Relaxed structures: Sb2Te3 on MoO3

In the stack, the two sheets are strained by up to about 3% to share a cell.

The stack (Mo24O72Sb22Te33), relaxed in r2SCAN+rVV10:
151
Lattice="11.1412 0 0 0.4078 15.4176 0 0 0 30.752" pbc="T T F"
O 2.783 0.121 7.011
O 6.497 0.122 7.011
O 10.211 0.122 7.011
O 2.885 3.976 7.01
O 6.599 3.976 7.01
O 10.312 3.977 7.009
O 2.987 7.831 7.008
O 6.702 7.83 7.009
O 10.414 7.831 7.008
O 3.089 11.685 7.01
O 6.803 11.685 7.01
O 10.517 11.685 7.01
Mo 2.787 0.243 8.677
Mo 6.5 0.243 8.677
Mo 10.214 0.243 8.677
Mo 2.888 4.097 8.675
Mo 6.603 4.097 8.676
Mo 10.315 4.097 8.675
Mo 2.988 7.951 8.674
Mo 6.706 7.951 8.674
Mo 10.418 7.951 8.674
Mo 3.092 11.806 8.676
Mo 6.807 11.806 8.676
Mo 10.521 11.806 8.676
O 2.834 2.001 8.916
O 6.547 2.001 8.916
O 10.261 2.001 8.916
O 2.935 5.855 8.915
O 6.649 5.855 8.916
O 10.363 5.855 8.916
O 3.037 9.709 8.916
O 6.751 9.709 8.914
O 10.465 9.709 8.916
O 3.139 13.564 8.917
O 6.853 13.564 8.916
O 10.567 13.564 8.916
O 0.929 0.013 9.22
O 4.643 0.013 9.221
O 8.357 0.014 9.221
O 1.03 3.868 9.219
O 4.744 3.867 9.221
O 8.458 3.868 9.22
O 1.132 7.722 9.217
O 4.847 7.722 9.219
O 8.561 7.722 9.22
O 1.235 11.576 9.22
O 4.949 11.577 9.22
O 8.663 11.576 9.221
O 2.884 3.837 11.079
O 6.6 3.837 11.085
O 10.313 3.838 11.084
O 2.985 7.691 11.075
O 6.704 7.692 11.074
O 10.417 7.692 11.084
O 3.09 11.547 11.085
O 6.807 11.548 11.077
O 10.521 11.548 11.082
O 3.192 15.401 11.086
O 6.906 15.402 11.086
O 10.621 15.402 11.083
O 0.985 1.851 11.369
O 4.698 1.851 11.373
O 8.412 1.855 11.374
O 1.086 5.706 11.369
O 4.8 5.705 11.36
O 8.514 5.709 11.379
O 1.188 9.562 11.377
O 4.901 9.563 11.359
O 8.616 9.565 11.372
O 1.29 13.416 11.375
O 5.003 13.417 11.372
O 8.718 13.42 11.369
Mo 1.026 3.606 11.596
Mo 4.739 3.608 11.59
Mo 8.455 3.61 11.604
Mo 1.13 7.461 11.598
Mo 4.844 7.461 11.574
Mo 8.558 7.466 11.595
Mo 1.234 11.318 11.604
Mo 4.949 11.316 11.589
Mo 8.663 11.321 11.592
Mo 1.334 15.172 11.602
Mo 5.048 15.172 11.602
Mo 8.763 15.175 11.6
O 4.842 7.598 13.249
O 1.018 3.728 13.272
O 4.719 3.747 13.266
O 8.454 3.737 13.28
O 1.138 7.579 13.275
O 8.553 7.607 13.271
O 1.239 11.444 13.281
O 4.974 11.439 13.266
O 8.674 11.463 13.267
O 1.33 15.3 13.279
O 5.052 15.298 13.28
O 8.773 15.302 13.277
Te 2.716 0.628 16.34
Te 9.846 2.023 16.332
Te 1.825 4.845 16.35
Te 11.147 13.237 16.333
Te 7.127 14.629 16.342
Te 5.842 3.418 16.359
Te 8.946 6.219 16.351
Te 4.929 7.63 16.387
Te 0.912 9.046 16.35
Te 8.026 10.418 16.357
Te 4.008 11.839 16.362
Sb 0.316 0.171 18.034
Sb 7.447 1.573 18.048
Sb 10.553 4.373 18.045
Sb 1.625 11.38 18.045
Sb 8.755 12.787 18.044
Sb 4.741 14.186 18.049
Sb 3.431 2.968 18.051
Sb 6.548 5.769 18.07
Sb 2.527 7.168 18.061
Sb 9.656 8.576 18.051
Sb 5.647 9.975 18.07
Te 5.064 1.106 20.067
Te 1.051 2.502 20.07
Te 8.179 3.903 20.065
Te 4.159 5.311 20.068
Te 11.285 6.707 20.072
Te 7.273 8.114 20.068
Te 3.255 9.518 20.08
Te 10.382 10.913 20.075
Te 6.372 12.321 20.073
Te 2.356 13.721 20.079
Te 9.488 15.114 20.069
Sb 2.675 0.637 22.051
Sb 9.806 2.038 22.056
Sb 5.789 3.44 22.06
Sb 1.776 4.845 22.056
Sb 8.907 6.248 22.061
Sb 4.888 7.652 22.058
Sb 0.877 9.055 22.053
Sb 8.004 10.455 22.057
Sb 3.984 11.854 22.053
Sb 11.114 13.256 22.052
Sb 7.099 14.653 22.057
Te 0.281 0.187 23.765
Te 7.408 1.589 23.764
Te 3.396 2.993 23.763
Te 10.52 4.39 23.764
Te 6.506 5.792 23.762
Te 2.492 7.194 23.761
Te 9.615 8.593 23.763
Te 5.602 9.995 23.763
Te 1.589 11.397 23.765
Te 8.713 12.798 23.766
Te 4.703 14.204 23.764
